Relaxed surfaces of SrB6 (Pm-3m)

Miller indices refer to the conventional cell with roughly a = 4.2 Å. A slab's termination, or an adsorbate's site, needn't be the most stable one. Unless it was free, the lattice is the bulk crystal's, which may come from another functional.

A (100) slab (36 B and 6 Sr atoms), relaxed in r2SCAN:
42
Lattice="5.9241 0 0 0 5.9241 0 0 0 27.9668" pbc="T T F"
Sr 0 0 7.919
B 2.962 0 8.659
B 0 2.962 8.659
B 2.082 0.898 9.822
B 3.843 0.898 9.822
B 0.898 2.082 9.822
B 5.026 2.082 9.822
B 0.898 3.843 9.822
B 5.026 3.843 9.822
B 2.082 5.026 9.822
B 3.843 5.026 9.822
B 2.962 0 11.03
B 0 2.962 11.03
Sr 0 0 11.903
Sr 2.962 2.962 11.857
B 2.962 0 12.754
B 0 2.962 12.754
B 2.081 0.881 13.983
B 3.843 0.881 13.983
B 0.881 2.081 13.983
B 5.043 2.081 13.983
B 0.881 3.843 13.983
B 5.043 3.843 13.983
B 2.081 5.043 13.983
B 3.843 5.043 13.983
B 2.962 0 15.212
B 0 2.962 15.212
Sr 0 0 16.11
Sr 2.962 2.962 16.064
B 2.962 0 16.937
B 0 2.962 16.937
B 2.064 0.881 18.145
B 3.86 0.881 18.145
B 0.881 2.064 18.145
B 5.044 2.064 18.145
B 0.881 3.86 18.145
B 5.044 3.86 18.145
B 2.064 5.044 18.145
B 3.86 5.044 18.145
B 2.962 0 19.308
B 0 2.962 19.308
Sr 2.962 2.962 20.048

A (100) slab with O added as an adsorbate (72 B, 1 O and 12 Sr atoms), relaxed in r2SCAN with the first 50 atoms held:
85
Lattice="5.9241 5.9241 0 -5.9241 5.9241 0 0 0 27.9668" pbc="T T F"
Sr 0 0 6.669
Sr 0 5.924 6.669
B 0 2.962 7.409
B -2.962 5.924 7.409
B 2.962 5.924 7.409
B 0 8.886 7.409
B -0.898 2.082 8.572
B 0.898 2.082 8.572
B -0.898 3.843 8.572
B 0.898 3.843 8.572
B -3.843 5.026 8.572
B -2.082 5.026 8.572
B 2.082 5.026 8.572
B 3.843 5.026 8.572
B -3.843 6.822 8.572
B -2.082 6.822 8.572
B 2.082 6.822 8.572
B 3.843 6.822 8.572
B -0.898 8.006 8.572
B 0.898 8.006 8.572
B -0.898 9.767 8.572
B 0.898 9.767 8.572
B 0 2.962 9.78
B -2.962 5.924 9.78
B 2.962 5.924 9.78
B 0 8.886 9.78
Sr -2.962 2.962 10.607
Sr 2.962 2.962 10.607
Sr 0 0 10.653
Sr 0 5.924 10.653
B 0 2.962 11.504
B -2.962 5.924 11.504
B 2.962 5.924 11.504
B 0 8.886 11.504
B -0.881 2.081 12.733
B 0.881 2.081 12.733
B -0.881 3.843 12.733
B 0.881 3.843 12.733
B -3.843 5.043 12.733
B -2.081 5.043 12.733
B 2.081 5.043 12.733
B 3.843 5.043 12.733
B -3.843 6.805 12.733
B -2.081 6.805 12.733
B 2.081 6.805 12.733
B 3.843 6.805 12.733
B -0.881 8.005 12.733
B 0.881 8.005 12.733
B -0.881 9.767 12.733
B 0.881 9.767 12.733
B 0 2.962 13.954
B -2.962 5.924 13.962
B 2.962 5.924 13.962
B 0 8.886 13.971
Sr -2.931 2.962 14.829
Sr 2.931 2.962 14.829
Sr 0 0.021 14.859
Sr 0 5.903 14.859
B 0 2.962 15.625
B -2.962 5.924 15.691
B 2.962 5.924 15.691
B 0 8.886 15.735
B -0.867 2.076 16.845
B 0.868 2.076 16.844
B -0.867 3.848 16.845
B 0.868 3.848 16.844
B -3.846 5.045 16.901
B -2.055 5.04 16.897
B 2.055 5.04 16.897
B 3.846 5.046 16.902
B -3.869 6.808 16.897
B -2.078 6.802 16.902
B 2.078 6.803 16.901
B 3.869 6.808 16.897
B -0.911 7.966 16.901
B 0.911 7.967 16.901
B -0.911 9.806 16.901
B 0.911 9.805 16.901
B 0 8.886 17.909
B 0 2.962 18.089
B -2.962 5.924 18.062
B 2.962 5.924 18.062
Sr -2.524 2.962 18.949
Sr 2.523 2.962 18.95
O 0.001 2.962 19.451

A (100) slab (72 B and 12 Sr atoms), relaxed in r2SCAN with the first 50 atoms held:
84
Lattice="5.9241 5.9241 0 -5.9241 5.9241 0 0 0 27.9668" pbc="T T F"
Sr 0 0 6.669
Sr 0 5.924 6.669
B 0 2.962 7.409
B -2.962 5.924 7.409
B 2.962 5.924 7.409
B 0 8.886 7.409
B -0.898 2.082 8.572
B 0.898 2.082 8.572
B -0.898 3.843 8.572
B 0.898 3.843 8.572
B -3.843 5.026 8.572
B -2.082 5.026 8.572
B 2.082 5.026 8.572
B 3.843 5.026 8.572
B -3.843 6.822 8.572
B -2.082 6.822 8.572
B 2.082 6.822 8.572
B 3.843 6.822 8.572
B -0.898 8.006 8.572
B 0.898 8.006 8.572
B -0.898 9.767 8.572
B 0.898 9.767 8.572
B 0 2.962 9.78
B -2.962 5.924 9.78
B 2.962 5.924 9.78
B 0 8.886 9.78
Sr -2.962 2.962 10.607
Sr 2.962 2.962 10.607
Sr 0 0 10.653
Sr 0 5.924 10.653
B 0 2.962 11.504
B -2.962 5.924 11.504
B 2.962 5.924 11.504
B 0 8.886 11.504
B -0.881 2.081 12.733
B 0.881 2.081 12.733
B -0.881 3.843 12.733
B 0.881 3.843 12.733
B -3.843 5.043 12.733
B -2.081 5.043 12.733
B 2.081 5.043 12.733
B 3.843 5.043 12.733
B -3.843 6.805 12.733
B -2.081 6.805 12.733
B 2.081 6.805 12.733
B 3.843 6.805 12.733
B -0.881 8.005 12.733
B 0.881 8.005 12.733
B -0.881 9.767 12.733
B 0.881 9.767 12.733
B 0 2.962 13.962
B -2.962 5.924 13.962
B 2.962 5.924 13.962
B 0 8.886 13.961
Sr -2.961 2.962 14.813
Sr 2.961 2.962 14.813
Sr 0 0.001 14.858
Sr 0 5.923 14.858
B 0 2.962 15.687
B -2.962 5.924 15.686
B 2.962 5.924 15.686
B 0 8.886 15.687
B -0.881 2.063 16.895
B 0.881 2.063 16.895
B -0.881 3.861 16.895
B 0.881 3.861 16.895
B -3.86 5.043 16.894
B -2.064 5.044 16.895
B 2.064 5.044 16.895
B 3.86 5.043 16.894
B -3.86 6.804 16.895
B -2.064 6.805 16.894
B 2.064 6.805 16.894
B 3.86 6.804 16.895
B -0.881 7.988 16.894
B 0.881 7.988 16.894
B -0.881 9.784 16.894
B 0.881 9.784 16.894
B 0 2.962 18.054
B -2.962 5.924 18.057
B 2.962 5.924 18.057
B 0 8.886 18.056
Sr -2.955 8.886 18.795
Sr 2.955 8.886 18.795
